Relaxed surfaces of Cs13Nb2In6As10 (P-1)

Miller indices refer to the conventional cell with roughly a = 9.6 Å, b = 9.6 Å, c = 13.9 Å, alpha = 83.8°, beta = 80.3°, gamma = 65.0°. A slab's termination, or an adsorbate's site, needn't be the most stable one. Unless it was free, the lattice is the bulk crystal's, which may come from another functional.

A (011) slab (30 As, 39 Cs, 18 In and 6 Nb atoms, net moment 1 μB), relaxed in r2SCAN+rVV10 with the first 27 atoms held:
93
Lattice="9.6087 0 0 1.9721 15.9566 0 0 0 39.0569" pbc="T T F"
In 8.092 2.172 16.806
As 5.49 1.041 16.85
Cs 5.734 4.994 17.246
As 2.041 15.901 17.315
Cs 9.985 6.22 17.497
In 9.055 14.813 17.74
Cs 2.452 2.759 17.839
As 10.734 9.655 17.93
As 4.931 10.765 18.538
Cs 5.631 14.8 19.252
As 8.412 3.233 19.383
In 6.216 8.386 19.448
Nb 2.967 9.448 19.426
Cs 2.228 13.117 19.528
Nb 9.125 0.83 19.631
In 5.876 1.891 19.609
As 3.68 7.045 19.674
Cs 8.433 11.434 19.805
As 9.133 15.47 20.519
As 1.358 0.623 21.127
Cs 9.64 7.519 21.218
In 5.01 11.422 21.317
Cs 2.107 4.058 21.56
As 2.414 10.334 21.742
Cs 6.358 5.284 21.811
As 6.602 9.237 22.206
In 4 8.106 22.25
Cs 7.075 8.288 8.201
Cs 9.665 4.228 8.413
In 6.075 13.893 9.212
As 3.49 12.886 9.601
Cs 5.563 1.813 9.862
As 7.467 11.546 9.905
Cs 1.569 0.403 9.954
Cs 9.797 14.105 10.062
As 6.566 5.224 10.2
In 4.852 10.602 10.224
As 10.233 6.308 11.127
Cs 1.381 10.368 11.223
In 1.888 3.912 11.923
Nb 8.237 5.009 11.894
Cs 4.089 6.995 11.941
As 8.951 2.588 12.144
Cs 7.567 8.754 12.053
As 6.403 14.843 12.054
Nb 6.971 12.402 12.216
In 3.765 13.515 12.271
As 4.992 11.078 13.123
As 8.906 12.051 13.587
Cs 5.353 2.983 13.656
In 10.315 6.973 13.829
Cs 9.633 15.47 13.979
As 7.648 5.937 14.208
Cs 2.152 0.84 14.311
In 9.232 3.739 14.653
As 2.177 4.644 14.729
Cs 2.162 12.216 15.609
Cs 6.093 13.54 15.617
Cs 3.798 8.378 15.722
Cs 7.763 9.63 15.854
Cs 4.329 0.648 23.203
Cs 8.294 1.9 23.335
Cs 7.971 12.694 23.44
Cs 2.294 14.018 23.448
As 9.915 5.634 24.327
In 2.86 6.539 24.404
Cs 9.94 9.438 24.746
As 4.444 4.341 24.849
Cs 4.431 10.764 25.078
In 1.777 3.305 25.228
Cs 6.739 7.295 25.401
As 5.158 14.183 25.47
As 9.072 15.157 25.934
In 10.299 12.719 26.786
Nb 7.093 13.833 26.841
As 3.141 7.69 26.913
Cs 4.525 1.524 27.004
As 7.661 11.392 27.003
Cs 8.003 3.283 27.116
In 10.204 6.366 27.133
Nb 3.855 5.268 27.163
Cs 3.074 15.867 27.833
As 1.859 3.97 27.93
In 9.213 15.633 28.833
As 5.526 5.054 28.857
Cs 4.267 12.13 28.995
Cs 10.523 9.875 29.103
Cs 6.529 8.465 29.195
As 6.597 14.689 29.152
As 10.574 13.348 29.456
In 7.989 12.342 29.845
Cs 2.427 6.05 30.643
Cs 5.017 1.99 30.856

A (100) slab (20 As, 26 Cs, 12 In and 4 Nb atoms, net moment 2 μB), relaxed in r2SCAN+rVV10:
62
Lattice="9.5434 0 0 1.4174 13.8733 0 0 0 33.4205" pbc="T T F"
In 6.029 10.208 8.321
Cs 5.735 6.551 8.646
Cs 9.791 11.206 8.673
Cs 2.523 1.981 9.015
As 3.468 9.421 9.504
As 6.265 12.763 9.463
Cs 1.616 6.473 10.167
In 3.71 12.086 10.431
Cs 7.404 1.656 10.522
As 7.563 9.124 10.714
Nb 6.931 11.449 11.475
In 4.973 8.963 11.623
As 4.539 4.43 11.818
As 0.774 3.123 12.102
Cs 4.038 0.89 12.355
Cs 8.008 5.833 12.418
As 8.768 12.582 12.474
Cs 1.441 9.881 12.585
As 4.911 11.342 13.036
Nb 2.519 4.189 13.328
In 4.478 6.719 13.328
Cs 2.084 13.856 13.996
As 1.838 6.477 14.179
In 5.705 3.532 14.267
Cs 7.644 9.299 14.532
As 3.186 2.819 15.357
As 5.969 6.1 15.528
Cs 7.358 13.522 15.452
Cs 9.191 3.674 15.819
Cs 3.857 9.307 15.991
In 3.282 5.438 16.438
In 10.053 11.318 16.982
Cs 9.478 7.449 17.429
Cs 4.144 13.082 17.602
As 7.366 10.656 17.892
Cs 5.977 3.234 17.968
As 8.732 0.064 18.063
Cs 5.691 7.457 18.889
As 1.954 10.279 19.241
In 7.63 13.224 19.153
Cs 1.708 2.9 19.425
In 8.856 10.037 20.093
Nb 10.816 12.567 20.093
As 8.424 5.414 20.384
Cs 2.351 6.875 20.835
As 4.567 4.174 20.946
Cs 5.327 10.923 21.002
Cs 7.879 1.993 21.065
As 3.017 13.633 21.318
As 8.796 12.326 21.602
In 8.362 7.793 21.798
Nb 6.404 5.307 21.946
As 5.772 7.632 22.707
Cs 4.513 1.227 22.898
In 9.625 4.67 22.99
Cs 2.175 10.283 23.254
As 9.867 7.335 23.916
As 7.07 3.993 23.958
Cs 9.394 0.902 24.406
Cs 3.544 5.55 24.748
Cs 7.6 10.205 24.775
In 7.306 6.548 25.1

A (101) slab (20 As, 26 Cs, 12 In and 4 Nb atoms), relaxed in r2SCAN+rVV10 with the first 25 atoms held:
62
Lattice="9.5434 0 0 -2.555 15.5678 0 0 0 31.0486" pbc="T T F"
As 6.13 7.621 12.323
Cs 6.628 11.779 12.694
In 3.609 6.394 12.874
As -0.649 15.044 12.926
Cs 1.371 3.292 13.25
Nb 6.846 5.367 13.21
As 3.555 13.892 13.79
Cs 3.429 10.179 14.179
In 0.836 12.937 14.205
As 4.846 4.31 14.366
Cs 7.533 1.74 14.597
As -0.854 5.642 14.692
Cs -0.751 9.214 15.109
Cs 3.887 0.83 15.94
Cs 5.39 7.446 15.962
Cs 6.893 14.063 15.985
Cs 1.987 5.679 16.815
As 2.09 9.251 17.233
Cs 3.246 13.152 17.327
As 5.934 10.583 17.559
In 0.401 1.956 17.719
Cs 7.351 4.713 17.745
As 7.225 1.001 18.135
Nb 3.934 9.526 18.715
Cs -0.134 11.6 18.675
Cs 1.162 12.367 7.345
Cs 0.244 5.171 8.123
Cs 5.679 2.612 8.228
Cs 7.559 9.847 9.348
As -1.729 13.361 9.341
Cs 1.884 1.484 9.525
Cs 3.414 8.662 9.797
As 2.059 14.611 9.842
In 6.033 5.984 9.963
As 3.399 4.767 10.429
Nb 0.016 13.575 10.941
Cs 5.475 15.475 10.908
In 3.177 12.428 11.228
As 7.509 3.882 11.261
Cs 0.186 7.223 11.619
As 0.653 11.303 11.817
In 4.923 3.074 11.94
In 4.567 0.12 12.331
As -0.749 15.386 18.97
In 7.143 8.543 19.079
Cs 4.168 2.902 19.221
As 4.627 7.287 19.608
In 6.176 14.794 19.654
As 0.601 3.63 20.021
In 5.816 11.858 20.029
As 3.277 11.03 20.625
In 7.61 2.526 20.687
Cs 1.053 8.226 20.769
Nb 1.19 1.339 20.95
Cs 2.788 14.791 21.308
As 7.37 10.136 21.399
Cs 7.335 6.227 21.989
In 4.775 9.018 22.035
As 8.681 0.43 22.084
As 2.962 1.458 22.507
Cs 3.081 4.909 22.517
Cs -1.239 13.374 22.931

A (010) slab (20 As, 26 Cs, 12 In and 4 Nb atoms, net moment 1.6 μB), relaxed in r2SCAN+rVV10 with the first 42 atoms held:
62
Lattice="9.6087 0 0 -1.9733 13.8052 0 0 0 36.3374" pbc="T T F"
Cs -1.431 11.827 13.145
In 1.164 1.98 13.25
In 3.744 7.703 13.387
As 3.759 3.124 13.486
As -0.429 4.297 13.692
Cs 1.972 13.389 13.829
As 6.346 8.677 13.965
As 2.159 9.85 14.172
In 2.174 5.27 14.271
In 4.754 10.994 14.407
Cs 7.349 1.146 14.512
Cs 6.142 5.2 15.456
As 1.242 1.019 15.94
Nb 3.206 2.607 15.911
Cs -0.185 7.399 16.174
In -0.043 3.51 16.47
Cs 7.625 10.92 16.87
As 2.493 4.759 17.01
As 5.048 1.62 17.053
Cs 4.066 8.291 17.052
Cs 1.944 12.042 17.519
Cs 7.919 0.516 18.819
Cs 5.797 4.267 19.285
As 7.37 7.799 19.328
As 4.815 10.937 19.284
Cs 2.238 1.638 19.468
In 0.298 9.048 19.867
Cs 0.439 5.158 20.163
Nb 6.657 9.95 20.427
As -0.988 11.538 20.398
Cs 3.721 7.357 20.881
Cs 2.514 11.411 21.825
In 5.109 1.564 21.93
In 7.69 7.287 22.067
As 7.704 2.708 22.165
As 3.517 3.881 22.372
Cs 5.918 12.973 22.509
As 0.683 8.261 22.645
As 6.104 9.434 22.852
In 6.119 4.854 22.951
In -0.909 10.578 23.087
Cs 1.686 0.731 23.192
Cs 3.96 10.512 8.24
Cs 4.289 0.643 10.217
As 0.945 11.262 10.51
Cs 1.772 4.615 10.584
As 3.47 8.048 10.737
In 5.979 9.399 11.172
Cs 6.139 5.454 11.494
Nb 2.716 10.271 11.745
As 4.654 11.856 11.71
Cs -0.225 7.931 11.945
Cs 0.479 4.626 24.393
As 5.209 0.702 24.627
Nb 7.147 2.287 24.593
Cs 3.724 7.104 24.843
In 3.884 3.158 25.166
As 6.393 4.51 25.601
As 8.918 1.296 25.827
Cs 8.091 7.943 25.754
Cs 5.574 11.915 26.12
Cs 5.903 2.046 28.097

A (1-11) slab (30 As, 39 Cs, 18 In and 6 Nb atoms, net moment 3 μB), relaxed in r2SCAN+rVV10 with the first 54 atoms held:
93
Lattice="15.776 0 0 6.1961 14.8605 0 0 0 33.7391" pbc="T T F"
Cs 6.693 0.906 12.628
In 11.921 4.465 12.785
As 3.553 2.997 12.96
As 17.269 6.784 13.004
Cs 9.377 13.88 13.101
Cs 13.246 7.972 13.295
As 9.664 2.934 13.597
Cs 15.686 3.413 13.671
In 12.712 12.079 14.033
As 5.371 6.829 14.29
Cs 6.539 10.698 14.309
Cs 12.671 1.21 14.414
Cs 9.223 6.583 14.519
As 10.392 10.452 14.538
In 3.051 5.203 14.795
Cs 15.853 13.868 15.157
As 6.099 14.347 15.231
Cs 18.292 9.309 15.533
Cs 6.385 3.402 15.727
As 14.269 10.497 15.824
As 12.21 14.284 15.868
In 19.617 12.816 16.043
Cs 2.873 1.515 16.2
Nb 11.929 9.743 16.403
In 10.099 12.48 16.453
Cs 15.41 6.582 16.697
As 11.902 7.379 16.696
As 14.986 3.077 17.044
Cs 11.478 3.875 17.042
Nb 14.959 0.714 17.336
In 7.209 12.837 17.286
Cs 8.239 8.941 17.539
In 13.467 12.501 17.696
As 5.098 11.033 17.871
As 18.815 14.82 17.915
Cs 4.727 7.055 18.012
Cs 8.596 1.147 18.206
As 11.21 10.97 18.508
Cs 17.231 11.449 18.582
In 8.061 5.254 18.944
As 0.72 0.004 19.201
Cs 1.889 3.873 19.22
Cs 14.217 9.246 19.325
As 5.741 3.627 19.449
Cs 10.769 14.618 19.43
In 20.372 13.238 19.706
Cs 11.202 7.043 20.068
As 17.224 7.522 20.143
Cs 13.642 2.484 20.444
Cs 7.931 11.437 20.638
As 9.619 3.672 20.735
As 7.559 7.459 20.779
In 14.967 5.991 20.955
Cs 4.419 9.55 21.111
Cs 11.029 0.282 8.138
Cs 7.914 5.791 8.225
Cs 18.902 9.04 8.63
In 10.994 4.067 9.132
Cs 4.743 2.65 9.432
As 8.636 2.496 9.667
Cs 14.306 5.52 9.867
As 4.544 6.264 10.313
As 12.556 2.452 10.866
In 2.197 4.832 11.075
As 10.298 6.162 11.054
Cs 7.545 8.502 11.276
Nb 10.251 1.709 11.475
In 8.393 4.347 11.658
Cs 19.981 13.529 11.722
As 16.471 14.195 11.695
As 19.736 9.89 12
Cs 16.169 10.699 12.25
In 5.575 4.824 12.382
Nb 3.833 7.531 12.39
Nb 7.283 2.915 21.367
In 5.557 5.614 21.372
Cs 16.829 14.671 21.588
As 7.131 0.558 21.695
Cs 13.073 11.817 21.986
In 2.74 6.109 22.062
As 16.593 11.127 22.067
Nb 16.633 8.748 22.264
Cs 3.661 1.933 22.516
As 16.613 4.283 22.672
In 8.909 5.613 22.663
As 14.334 7.984 22.877
As 6.59 4.188 23.44
Cs 12.522 4.999 23.84
As 18.248 7.958 24.064
Cs 6.453 7.851 24.271
In 15.917 6.332 24.588
Cs 3.346 4.721 25.452
Cs 15.77 10.014 25.605

A (1-11) slab (30 As, 39 Cs, 18 In and 6 Nb atoms, net moment 1.6 μB), relaxed in r2SCAN+rVV10 with the first 54 atoms held:
93
Lattice="15.776 0 0 6.1961 14.8605 0 0 0 33.7391" pbc="T T F"
Cs 6.693 0.906 12.628
In 11.921 4.465 12.785
As 3.553 2.997 12.96
As 17.269 6.784 13.004
Cs 9.377 13.88 13.101
Cs 13.246 7.972 13.295
As 9.664 2.934 13.597
Cs 15.686 3.413 13.671
In 12.712 12.079 14.033
As 5.371 6.829 14.29
Cs 6.539 10.698 14.309
Cs 12.671 1.21 14.414
Cs 9.223 6.583 14.519
As 10.392 10.452 14.538
In 3.051 5.203 14.795
Cs 15.853 13.868 15.157
As 6.099 14.347 15.231
Cs 18.292 9.309 15.533
Cs 6.385 3.402 15.727
As 14.269 10.497 15.824
As 12.21 14.284 15.868
In 19.617 12.816 16.043
Cs 2.873 1.515 16.2
Nb 11.929 9.743 16.403
In 10.099 12.48 16.453
Cs 15.41 6.582 16.697
As 11.902 7.379 16.696
As 14.986 3.077 17.044
Cs 11.478 3.875 17.042
Nb 14.959 0.714 17.336
In 7.209 12.837 17.286
Cs 8.239 8.941 17.539
In 13.467 12.501 17.696
As 5.098 11.033 17.871
As 18.815 14.82 17.915
Cs 4.727 7.055 18.012
Cs 8.596 1.147 18.206
As 11.21 10.97 18.508
Cs 17.231 11.449 18.582
In 8.061 5.254 18.944
As 0.72 0.004 19.201
Cs 1.889 3.873 19.22
Cs 14.217 9.246 19.325
As 5.741 3.627 19.449
Cs 10.769 14.618 19.43
In 20.372 13.238 19.706
Cs 11.202 7.043 20.068
As 17.224 7.522 20.143
Cs 13.642 2.484 20.444
Cs 7.931 11.437 20.638
As 9.619 3.672 20.735
As 7.559 7.459 20.779
In 14.967 5.991 20.955
Cs 4.419 9.55 21.111
Cs 11.044 0.275 8.132
Cs 7.917 5.791 8.209
Cs 19.114 9.147 8.567
In 10.994 4.064 9.134
Cs 4.736 2.658 9.421
As 8.637 2.495 9.666
Cs 14.323 5.489 9.857
As 4.536 6.27 10.308
As 12.557 2.451 10.87
In 2.196 4.836 11.074
As 10.296 6.16 11.059
Cs 7.544 8.508 11.268
Nb 10.25 1.709 11.477
In 8.39 4.345 11.656
Cs 19.989 13.535 11.688
As 16.467 14.197 11.701
As 19.74 9.89 12.006
Cs 16.186 10.693 12.204
In 5.572 4.829 12.376
Nb 3.832 7.531 12.39
Nb 7.283 2.915 21.368
In 5.557 5.613 21.372
Cs 16.829 14.672 21.583
As 7.13 0.558 21.696
Cs 13.078 11.819 21.983
In 2.74 6.111 22.061
As 16.596 11.127 22.068
Nb 16.633 8.748 22.265
Cs 3.662 1.939 22.511
As 16.614 4.286 22.675
In 8.911 5.614 22.664
As 14.334 7.986 22.878
As 6.591 4.188 23.441
Cs 12.524 4.994 23.837
As 18.25 7.957 24.065
Cs 6.444 7.839 24.273
In 15.916 6.336 24.589
Cs 3.338 4.717 25.453
Cs 15.776 10.018 25.604

A (111) slab (20 As, 26 Cs, 12 In and 4 Nb atoms, net moment 1.6 μB), relaxed in r2SCAN+rVV10 with the first 37 atoms held:
62
Lattice="10.3722 0 0 4.7225 15.0526 0 0 0 34.1906" pbc="T T F"
In 8.91 12.905 13.151
In 5.618 14.729 13.18
In 4.016 1.436 13.282
In 5.711 3.933 13.534
In 8.832 5.692 13.636
In 5.541 7.516 13.666
Cs 11.817 8.337 14.772
Cs 5.951 11.333 14.818
Cs 11.607 14.887 15.04
Cs 1.221 3.069 15.081
As 7.763 14.582 15.144
As 7.849 3.569 15.312
As 4.275 5.547 15.285
As 7.787 7.652 15.425
As 12.959 11.655 15.564
Nb 6.627 5.564 16.245
Cs 9.405 11.361 16.569
Cs 4.665 14.842 17.012
Cs 4.602 8.597 17.095
Cs 4.539 2.351 17.179
Cs 10.171 5.832 17.622
Nb 12.949 11.63 17.946
As 6.617 5.538 18.626
As 11.789 9.541 18.765
As 4.929 11.646 18.906
As 11.727 13.624 18.878
As 1.441 2.611 19.047
Cs 7.982 14.124 19.11
Cs 7.969 2.306 19.15
Cs 3.253 5.861 19.373
Cs 7.759 8.856 19.418
In 3.663 9.677 20.525
In 10.744 11.501 20.554
In 13.865 13.261 20.656
In 0.465 0.705 20.909
In 3.586 2.464 21.011
In 10.666 4.288 21.04
Cs 5.115 13.179 8.095
As 3.183 0.1 8.245
Cs 9.944 12.361 8.878
Cs 5.072 2.939 9.422
Nb 7.822 14.976 10.612
As 6.679 12.852 11.363
Cs 8.01 9.085 11.55
As 10.189 14.887 11.573
As 1.903 1.895 11.663
Cs 8.667 2.308 11.708
As 6.623 5.624 11.739
Cs 2.697 5.568 11.806
Cs 13.076 12.267 12.076
Cs 6.651 4.856 22.227
As 12.942 11.561 22.437
Cs 6.512 11.683 22.385
As 2.565 0.271 22.526
Cs 10.891 14.907 22.499
As 9.369 2.313 22.57
Cs 11.482 7.987 22.599
As 2.553 4.375 22.772
Nb 1.354 2.283 23.551
Cs 14.494 14.335 24.763
As 1.274 2.076 25.894
Cs 3.334 4.685 26.243

A (111) slab (30 As, 39 Cs, 18 In and 6 Nb atoms, net moment 0.9 μB), relaxed in r2SCAN+rVV10 with the first 34 atoms held:
93
Lattice="10.3722 0 0 4.7225 15.0526 0 0 0 41.5651" pbc="T T F"
Cs 4.665 14.842 17.012
Cs 4.602 8.597 17.095
Cs 4.539 2.351 17.179
Cs 10.171 5.832 17.622
Nb 12.949 11.63 17.946
As 6.617 5.538 18.626
As 11.789 9.541 18.765
As 4.929 11.646 18.906
As 11.727 13.624 18.878
As 1.441 2.611 19.047
Cs 7.982 14.124 19.11
Cs 7.969 2.306 19.15
Cs 3.253 5.861 19.373
Cs 7.759 8.856 19.418
In 3.663 9.677 20.525
In 10.744 11.501 20.554
In 13.865 13.261 20.656
In 0.465 0.705 20.909
In 3.586 2.464 21.011
In 10.666 4.288 21.04
Cs 6.571 5.109 22.147
Cs 11.077 8.105 22.192
Cs 6.36 11.659 22.415
As 12.889 11.354 22.518
Cs 11.07 14.894 22.456
As 2.603 0.341 22.687
As 9.4 2.319 22.659
As 2.541 4.424 22.8
As 7.713 8.427 22.939
Nb 1.38 2.336 23.619
Cs 4.159 8.133 23.943
Cs 9.79 11.614 24.386
Cs 9.728 5.369 24.47
Cs 14.387 14.176 24.553
Cs 5.145 13.095 8.047
As 3.131 0.124 8.23
Cs 9.916 12.35 8.783
Cs 5.036 2.972 9.366
Nb 7.83 14.997 10.593
As 6.662 12.888 11.343
Cs 7.811 8.931 11.457
As 10.236 14.872 11.491
As 1.957 1.913 11.692
Cs 8.633 2.28 11.763
As 6.434 5.438 11.847
Cs 2.583 5.535 11.843
Cs 13.126 12.272 12.051
In 8.966 12.834 12.974
In 5.693 14.777 13.212
In 4.107 1.351 13.27
In 8.721 5.666 13.584
In 5.345 7.382 13.644
In 5.574 3.786 13.749
Cs 5.991 11.333 14.734
Cs 11.595 8.487 14.781
As 7.92 14.628 15.124
Cs 11.65 14.863 15.061
Cs 1.212 3.042 15.158
As 7.666 7.639 15.344
As 7.833 3.541 15.373
As 4.158 5.501 15.417
As 12.985 11.643 15.557
Nb 6.572 5.546 16.25
Cs 9.4 11.468 16.554
Cs 4.945 2.508 25.018
Nb 7.752 8.416 25.316
As 1.355 2.322 26.002
As 10.161 8.459 26.15
As 6.653 6.325 26.214
As 6.49 10.424 26.178
Cs 13.112 10.941 26.427
As 11.154 14.38 26.387
Cs 7.414 14.15 26.486
Cs 8.357 2.625 26.819
Cs 2.709 5.503 26.77
In 8.747 10.197 27.813
In 8.965 6.585 27.94
In 5.595 8.306 27.978
In 10.23 12.637 28.277
In 13.372 14.26 28.339
In 5.362 1.153 28.549
Cs 1.317 1.629 29.604
As 7.87 8.534 29.708
Cs 11.723 8.515 29.7
Cs 5.676 11.711 29.802
As 12.362 12.105 29.865
Cs 6.403 4.906 29.998
As 8.802 14.18 30.002
As 7.689 1.134 30.151
Nb 11.193 14.108 30.933
Cs 9.259 11.095 32.156
As 11.164 13.879 33.273
Cs 8.42 1.492 33.636

A (012) slab (20 As, 26 Cs, 12 In and 4 Nb atoms, net moment 0.5 μB), relaxed in r2SCAN+rVV10 with the first 31 atoms held:
62
Lattice="9.6087 0 0 -3.6911 21.6716 0 0 0 30.8997" pbc="T T F"
As 4.132 4.86 12.962
Cs 3.917 8.853 13.209
In 5.109 14.378 13.185
As -3.17 19.053 13.209
Cs 1.749 2.038 13.445
Cs -0.01 7.661 13.719
As 8.32 3.992 13.777
In 3.902 17.873 13.886
In 5.717 2.946 14.211
Nb -2.457 16.885 14.274
Cs 1.686 14.89 14.608
Cs 8.076 0.146 14.777
Cs 0.134 20.581 14.966
As 6.789 9.605 15.15
As 0.986 10.857 15.336
Cs -1.718 13.407 15.45
As 5.188 15.957 15.564
As -0.616 17.209 15.749
Cs 6.039 6.233 15.934
Cs 1.789 4.996 16.123
Cs 4.487 11.924 16.292
Nb -0.978 9.93 16.625
In 4.147 2.197 16.689
In 2.271 8.942 17.013
As 1.545 1.151 17.122
Cs 6.183 19.153 17.181
Cs 8.115 3.105 17.454
As -0.265 7.762 17.691
In 1.064 12.437 17.715
Cs 2.256 17.962 17.691
As 5.732 0.283 17.938
Cs 5.883 1.324 8.059
Cs 4.343 6.344 9.112
As 2.965 2.78 9.522
As 6.716 4.021 9.941
Cs -1.897 21.171 10.466
Cs 0.517 4.969 10.657
Cs 3.715 19.744 10.815
In 6.253 17.128 10.966
Nb 4.69 3.15 11.143
In 7.92 2.106 11.543
As 3.689 16.264 11.666
Cs 0.432 17.656 11.841
In 6.691 5.762 12.132
As 5.386 0.989 12.235
Cs -1.589 11.537 12.247
As -1.921 15.236 12.454
As -1.508 11.577 18.45
As 4.459 4.16 18.567
Cs -1.736 15.259 18.654
In -0.475 21.042 18.863
Cs 5.748 9.147 19.082
As 2.509 10.559 19.221
In 1.957 3.064 19.386
Nb 5.176 2.024 19.739
In -0.041 9.678 19.916
Cs 2.488 6.95 20.137
Cs 9.304 0.205 20.265
Cs 8.015 5.705 20.484
As 3.189 1.177 20.981
As 6.952 2.49 21.267
Cs 4.914 1.751 23.852

A (120) slab (30 As, 39 Cs, 18 In and 6 Nb atoms, net moment 1.6 μB), relaxed in r2SCAN+rVV10 with the first 59 atoms held:
93
Lattice="13.9456 0 0 1.7493 17.4838 0 0 0 34.2242" pbc="T T F"
As 6.25 16.069 12.531
Cs 4.604 11.302 12.912
Cs 8.344 12.761 12.945
In 12.214 12.258 12.998
As 14.862 13.319 12.995
As 4.189 7.691 13.628
Cs 10.932 7.715 13.643
Cs 1 9.309 14.018
Nb 13.567 15.217 14.046
In 3.735 0.84 14.091
Cs 7.579 5.518 14.225
As 6.254 2.143 14.327
Cs 3.395 4.51 14.736
As 7.658 9.479 14.701
Cs 13.851 1.808 14.766
As 11.337 14.323 14.801
As 10.991 4.175 15.175
Cs 9.667 0.8 15.277
In 13.51 5.478 15.411
Nb 5.427 8.585 15.456
Cs 4.049 14.493 15.484
Cs 8.063 16.087 15.859
As 14.805 16.111 15.874
As 4.133 10.482 16.507
In 6.78 11.544 16.504
Cs 10.65 11.041 16.557
Cs 14.39 12.5 16.59
In 10.396 6.244 17.024
As 12.745 7.732 16.971
Cs 2.33 7.288 17.112
In 8.209 8.331 17.2
As 5.86 6.843 17.253
Cs 4.215 2.075 17.634
In 11.825 3.031 17.72
Cs 7.954 3.534 17.667
As 0.526 4.093 17.717
As 5.549 15.948 18.35
Cs 12.292 15.972 18.366
Cs 0.61 0.082 18.74
Nb 13.178 5.99 18.768
In 5.095 9.097 18.813
Cs 8.938 13.775 18.948
As 7.614 10.4 19.049
As 7.268 0.252 19.423
As 10.947 5.096 19.523
Cs 1.265 10.065 19.488
Cs 4.754 12.767 19.459
As 12.351 12.432 19.897
Cs 11.026 9.057 19.999
In 14.87 13.736 20.133
Cs 3.66 5.266 20.206
Nb 6.787 16.842 20.178
Cs 7.673 6.86 20.581
As 14.416 6.884 20.596
As 3.743 1.256 21.23
In 6.391 2.317 21.226
Cs 10.261 1.815 21.279
Cs 14.001 3.273 21.312
As 14.104 15.989 21.693
Cs 4.186 3.266 8.36
Cs 3.068 14.041 8.39
As 4.705 17.075 8.792
Cs 11.37 17.004 8.955
Cs 7.747 14.837 9.253
Cs 12.95 11.173 9.476
Cs 13.989 1.551 9.665
As 6.506 1.177 10.092
Nb 4.196 0.32 10.707
As 11.06 13.749 10.717
In 13.777 14.671 10.694
As 2.934 2.203 11.75
In 5.544 3.318 11.797
Cs 9.457 2.809 11.878
Cs 2.818 16.297 12.217
As 13.218 17.004 12.267
In 10.786 15.721 12.496
In 6.796 0.096 12.554
In 11.784 14.507 21.661
In 9.546 16.369 21.739
As 7.11 15.083 21.972
Cs 9.148 11.851 22.308
Cs 3.565 16.003 22.276
In 13.048 11.254 22.427
As 1.73 12.356 22.471
As 7.611 0.875 23.472
Nb 14.385 14.23 23.51
In 4.861 0.076 23.616
As 12.059 13.397 24.116
Cs 4.581 13.233 24.583
Cs 12.673 17.162 25.029
Cs 8.952 15.202 25.237
As 1.626 14.948 25.442
Cs 14.381 11.37 25.89
